Relaxed structures from a DFT study of cyclo[CH(CH2CH3)CH2CH2CH2CH2] adsorbed on Al/Co-terminated CoAl(110)

They can include metastable forms and reference structures, such as a clean host or a free molecule. Learned potentials proposed many of the starting structures, and made any amorphous part.

A slab (Al32C7Co32H14), relaxed in rev-vdW-DF2 with the first 32 atoms held:
85
Lattice="9.8332 0 0 -3.2777 9.2708 0 0 0 25" pbc="T T F"
Al 0 0 6
Co 2.458 0 6
Al 4.917 0 6
Co 7.375 0 6
Co -0.819 2.318 6
Al 1.639 2.318 6
Co 4.097 2.318 6
Al 6.555 2.318 6
Al -1.639 4.635 6
Co 0.819 4.635 6
Al 3.278 4.635 6
Co 5.736 4.635 6
Co -2.458 6.953 6
Al 0 6.953 6
Co 2.458 6.953 6
Al 4.917 6.953 6
Co 0.819 1.159 8.007
Al 3.278 1.159 8.007
Co 5.736 1.159 8.007
Al 8.194 1.159 8.007
Al 0 3.477 8.007
Co 2.458 3.477 8.007
Al 4.917 3.477 8.007
Co 7.375 3.477 8.007
Co -0.819 5.794 8.007
Al 1.639 5.794 8.007
Co 4.097 5.794 8.007
Al 6.555 5.794 8.007
Al -1.639 8.112 8.007
Co 0.819 8.112 8.007
Al 3.278 8.112 8.007
Co 5.736 8.112 8.007
Al 0 0 10.017
Co 2.46 0.001 9.997
Al 4.917 0.001 10.019
Al 1.64 2.318 10.018
Co 4.096 2.318 9.994
Al 6.554 2.315 10.026
Co 9.008 2.319 9.998
Al -1.64 4.635 10.03
Co 0.813 4.642 9.997
Al 3.278 4.635 10.017
Co 5.739 4.63 9.998
Co -2.451 6.95 9.997
Al 0.001 6.955 10.03
Co 2.458 6.955 9.996
Al 4.916 6.953 10.018
Co 4.098 9.269 9.992
Co 5.731 1.15 11.944
Co 0.817 1.159 11.946
Co 2.459 3.481 11.946
Co 4.097 5.79 11.944
Co 5.741 8.111 11.944
Co 7.373 3.47 11.975
Co -0.819 5.796 11.986
Co 0.83 8.123 11.958
Al 8.192 1.142 12.123
Al 3.274 1.17 12.139
Al 0.017 3.464 12.086
Al 4.906 3.469 12.13
Al 1.655 5.792 12.104
Al 6.536 5.802 12.089
Al -1.645 8.129 12.102
Al 3.292 8.111 12.135
H -0.908 5.83 14.033
H 7.542 3.561 14.064
H 0.771 7.85 14.324
H -0.288 2.656 14.95
H 6.633 5.671 14.916
H 0.916 4.709 15.093
C 7.627 3.709 15.18
C -1.005 5.793 15.171
H -1.575 7.869 15.262
C 0.582 7.794 15.418
C 7.454 5.194 15.481
H 6.855 3.06 15.619
C -0.772 3.375 15.633
C -0.015 4.73 15.683
C -0.799 7.21 15.694
H 0.676 8.817 15.81
H 1.387 7.181 15.852
H -0.783 2.898 16.624
H 7.232 5.344 16.555
H 0.273 4.976 16.72
H -0.985 7.197 16.785

A slab (Al32C7Co32H14), relaxed in rev-vdW-DF2 with the first 32 atoms held:
85
Lattice="9.8332 0 0 -3.2777 9.2708 0 0 0 25" pbc="T T F"
Al 0 0 6
Co 2.458 0 6
Al 4.917 0 6
Co 7.375 0 6
Co -0.819 2.318 6
Al 1.639 2.318 6
Co 4.097 2.318 6
Al 6.555 2.318 6
Al -1.639 4.635 6
Co 0.819 4.635 6
Al 3.278 4.635 6
Co 5.736 4.635 6
Co -2.458 6.953 6
Al 0 6.953 6
Co 2.458 6.953 6
Al 4.917 6.953 6
Co 0.819 1.159 8.007
Al 3.278 1.159 8.007
Co 5.736 1.159 8.007
Al 8.194 1.159 8.007
Al 0 3.477 8.007
Co 2.458 3.477 8.007
Al 4.917 3.477 8.007
Co 7.375 3.477 8.007
Co -0.819 5.794 8.007
Al 1.639 5.794 8.007
Co 4.097 5.794 8.007
Al 6.555 5.794 8.007
Al -1.639 8.112 8.007
Co 0.819 8.112 8.007
Al 3.278 8.112 8.007
Co 5.736 8.112 8.007
Al 0 -0.001 10.031
Co 2.453 0.005 9.998
Al 4.917 0 10.018
Co -0.811 2.314 9.997
Al 1.641 2.319 10.03
Co 4.097 2.32 9.997
Al 6.555 2.319 10.019
Al -1.64 4.636 10.017
Co 0.821 4.635 9.997
Al 3.278 4.636 10.02
Co 5.737 4.634 9.995
Al 0 6.952 10.018
Co 2.456 6.954 9.993
Al 4.915 6.951 10.026
Co 7.369 6.954 9.998
Co 4.1 9.267 9.998
Co 5.737 1.157 11.946
Co 7.379 3.478 11.946
Co -0.823 5.792 11.944
Co 4.091 5.787 11.944
Co 0.817 8.116 11.944
Co 0.821 1.159 11.986
Co 2.466 3.489 11.958
Co 5.73 8.108 11.974
Al 3.295 1.158 12.103
Al 8.178 1.17 12.089
Al -0.006 3.49 12.107
Al 4.928 3.477 12.139
Al 1.633 5.806 12.136
Al 6.552 5.782 12.131
Al -1.627 8.097 12.093
Al 3.263 8.105 12.124
H 0.887 1.08 14.057
H 5.748 8.303 14.093
H 2.245 3.331 14.349
H -1.796 8.132 14.941
H 7.528 0.647 14.96
H -0.755 2.451 15.128
C 0.888 0.979 15.194
C 5.86 8.438 15.207
H 3.037 1.115 15.274
C 2.265 3.129 15.441
C -2.512 8.756 15.507
C 8.357 0.419 15.652
C -0.436 1.571 15.711
C 2.163 1.632 15.713
H 5.496 7.501 15.652
H 3.207 3.548 15.825
H 1.43 3.69 15.888
H 7.898 0.258 16.639
H -2.296 8.596 16.58
H 2.219 1.448 16.803
H -0.295 1.914 16.75

A slab (Al32C7Co32H14), relaxed in rev-vdW-DF2 with the first 32 atoms held:
85
Lattice="9.8332 0 0 -3.2777 9.2708 0 0 0 25" pbc="T T F"
Al 0 0 6
Co 2.458 0 6
Al 4.917 0 6
Co 7.375 0 6
Co -0.819 2.318 6
Al 1.639 2.318 6
Co 4.097 2.318 6
Al 6.555 2.318 6
Al -1.639 4.635 6
Co 0.819 4.635 6
Al 3.278 4.635 6
Co 5.736 4.635 6
Co -2.458 6.953 6
Al 0 6.953 6
Co 2.458 6.953 6
Al 4.917 6.953 6
Co 0.819 1.159 8.007
Al 3.278 1.159 8.007
Co 5.736 1.159 8.007
Al 8.194 1.159 8.007
Al 0 3.477 8.007
Co 2.458 3.477 8.007
Al 4.917 3.477 8.007
Co 7.375 3.477 8.007
Co -0.819 5.794 8.007
Al 1.639 5.794 8.007
Co 4.097 5.794 8.007
Al 6.555 5.794 8.007
Al -1.639 8.112 8.007
Co 0.819 8.112 8.007
Al 3.278 8.112 8.007
Co 5.736 8.112 8.007
Al 0.001 -0.001 10.015
Co 2.458 0.002 9.995
Al 4.916 -0.001 10.015
Al 1.641 2.317 10.019
Co 4.097 2.317 9.996
Al 6.555 2.316 10.03
Co 9.009 2.32 9.998
Al -1.638 4.636 10.028
Co 0.818 4.641 9.997
Al 3.279 4.635 10.017
Co 5.742 4.629 10
Co -2.453 6.952 9.998
Al 0.002 6.956 10.027
Co 2.461 6.952 9.996
Al 4.916 6.952 10.019
Co 4.097 9.267 9.993
Co 5.724 1.14 11.944
Co 0.812 1.158 11.943
Co 2.462 3.484 11.943
Co 4.098 5.785 11.943
Co 0.83 8.127 11.945
Co 5.742 8.111 11.941
Co 7.38 3.474 11.982
Co -0.815 5.8 11.969
Al 8.187 1.14 12.109
Al 0.02 3.472 12.087
Al 4.908 3.464 12.131
Al 1.65 5.806 12.134
Al 6.542 5.803 12.095
Al -1.631 8.127 12.124
Al 3.284 8.103 12.15
Al 3.27 1.164 12.151
H 7.597 3.501 14.146
H -1.018 5.677 14.285
H 0.027 1.495 14.845
H 0.497 3.767 14.798
H 7.483 1.212 15.019
H 6.498 6.152 15.209
C 7.497 3.401 15.266
H -2.316 7.601 15.285
C -1.195 5.728 15.393
H 6.456 3.665 15.507
C -0.394 1.996 15.735
C 7.89 1.986 15.692
C 7.403 6.577 15.674
C 0.019 3.488 15.757
H -0.297 6.224 15.801
C -1.28 4.3 15.924
H 0.755 3.72 16.541
H -0.014 1.448 16.609
H 7.477 1.78 16.693
H 7.216 6.648 16.757
H -1.526 4.352 17.005

A slab (Al32C7Co32H14), relaxed in rev-vdW-DF2 with the first 32 atoms held:
85
Lattice="9.8332 0 0 -3.2777 9.2708 0 0 0 25" pbc="T T F"
Al 0 0 6
Co 2.458 0 6
Al 4.917 0 6
Co 7.375 0 6
Co -0.819 2.318 6
Al 1.639 2.318 6
Co 4.097 2.318 6
Al 6.555 2.318 6
Al -1.639 4.635 6
Co 0.819 4.635 6
Al 3.278 4.635 6
Co 5.736 4.635 6
Co -2.458 6.953 6
Al 0 6.953 6
Co 2.458 6.953 6
Al 4.917 6.953 6
Co 0.819 1.159 8.007
Al 3.278 1.159 8.007
Co 5.736 1.159 8.007
Al 8.194 1.159 8.007
Al 0 3.477 8.007
Co 2.458 3.477 8.007
Al 4.917 3.477 8.007
Co 7.375 3.477 8.007
Co -0.819 5.794 8.007
Al 1.639 5.794 8.007
Co 4.097 5.794 8.007
Al 6.555 5.794 8.007
Al -1.639 8.112 8.007
Co 0.819 8.112 8.007
Al 3.278 8.112 8.007
Co 5.736 8.112 8.007
Al 0 0.002 10.018
Co 2.457 0.003 9.994
Al 4.917 0 10.014
Al 1.638 2.317 10.019
Co 4.095 2.316 9.993
Al 6.554 2.315 10.03
Co 9.006 2.322 10.002
Al -1.638 4.637 10.031
Co 0.814 4.64 9.999
Al 3.278 4.635 10.016
Co 5.741 4.629 9.997
Co -2.451 6.954 9.996
Al 0.002 6.956 10.029
Co 2.462 6.954 9.994
Al 4.916 6.955 10.018
Co 4.098 9.269 9.997
Co 5.723 1.14 11.944
Co 0.814 1.159 11.945
Co 2.456 3.48 11.942
Co 4.099 5.789 11.941
Co 0.832 8.13 11.944
Co 5.742 8.115 11.945
Co 7.372 3.477 11.981
Co -0.815 5.799 11.981
Al 8.188 1.146 12.129
Al 0.014 3.467 12.105
Al 4.901 3.464 12.115
Al 1.651 5.805 12.112
Al 6.542 5.809 12.076
Al -1.63 8.129 12.122
Al 3.269 1.163 12.151
Al 3.286 8.106 12.153
H 7.358 3.653 14.059
H -0.887 5.747 14.163
H 1.737 5.758 14.801
H 5.576 5.038 14.89
H 7.022 6.942 14.852
H -0.282 3.611 15.16
C 7.348 3.76 15.186
C -1.053 5.686 15.285
H 0.03 7.531 15.525
H 7.022 2.783 15.569
C -1.091 4.192 15.633
C 6.434 4.93 15.577
C 7.349 6.183 15.583
C 1.444 5.923 15.851
C 0.041 6.513 15.957
H 2.195 6.597 16.293
H 1.518 4.952 16.362
H 6.009 4.754 16.577
H 7.328 6.676 16.569
H -0.99 4.063 16.728
H -0.226 6.631 17.024

A slab (Al32C7Co32H14), relaxed in rev-vdW-DF2 with the first 32 atoms held:
85
Lattice="9.8332 0 0 -3.2777 9.2708 0 0 0 25" pbc="T T F"
Al 0 0 6
Co 2.458 0 6
Al 4.917 0 6
Co 7.375 0 6
Co -0.819 2.318 6
Al 1.639 2.318 6
Co 4.097 2.318 6
Al 6.555 2.318 6
Al -1.639 4.635 6
Co 0.819 4.635 6
Al 3.278 4.635 6
Co 5.736 4.635 6
Co -2.458 6.953 6
Al 0 6.953 6
Co 2.458 6.953 6
Al 4.917 6.953 6
Co 0.819 1.159 8.007
Al 3.278 1.159 8.007
Co 5.736 1.159 8.007
Al 8.194 1.159 8.007
Al 0 3.477 8.007
Co 2.458 3.477 8.007
Al 4.917 3.477 8.007
Co 7.375 3.477 8.007
Co -0.819 5.794 8.007
Al 1.639 5.794 8.007
Co 4.097 5.794 8.007
Al 6.555 5.794 8.007
Al -1.639 8.112 8.007
Co 0.819 8.112 8.007
Al 3.278 8.112 8.007
Co 5.736 8.112 8.007
Al 0.001 0 10.014
Al 4.916 0 10.03
Co 7.369 0.007 9.998
Co -0.817 2.318 9.993
Al 1.638 2.319 10.02
Co 4.106 2.315 9.999
Al 6.558 2.322 10.033
Al -1.639 4.635 10.013
Co 0.82 4.633 9.994
Al 3.278 4.635 10.015
Co 5.736 4.638 9.993
Al -0.002 6.949 10.034
Co 2.45 6.957 10
Al 4.919 6.952 10.019
Co 7.373 6.952 9.993
Co -0.813 9.263 10
Co 0.818 1.148 11.943
Co 2.467 3.481 11.943
Co 7.392 3.5 11.947
Co -0.837 5.769 11.946
Co 4.089 5.79 11.942
Co 5.739 8.122 11.941
Co 5.736 1.156 11.986
Co 0.824 8.111 11.991
Al 3.252 1.177 12.079
Al 8.207 1.174 12.114
Al 4.927 3.495 12.119
Al 1.631 5.774 12.117
Al -1.653 8.096 12.116
Al 3.304 8.095 12.079
Al 0.012 3.467 12.153
Al 6.544 5.802 12.152
H 5.632 1.003 14
H 1.032 8.175 13.989
H 3.38 7.769 14.833
H 8.34 0.081 15.008
C 5.507 1.16 15.118
H 7.395 2.287 15.107
C 0.76 8.307 15.086
H -0.158 8.92 15.088
H 4.719 1.919 15.236
H -0.356 6.44 15.16
H 1.359 6.272 15.592
C 6.859 1.541 15.716
C 0.482 6.932 15.678
C 1.899 9.075 15.748
C 7.619 0.197 15.836
C 3.264 8.355 15.766
H 3.345 7.633 16.59
H 6.701 1.989 16.711
H 0.224 7.014 16.746
H 4.869 0.004 16.796
H 8.203 0.148 16.766
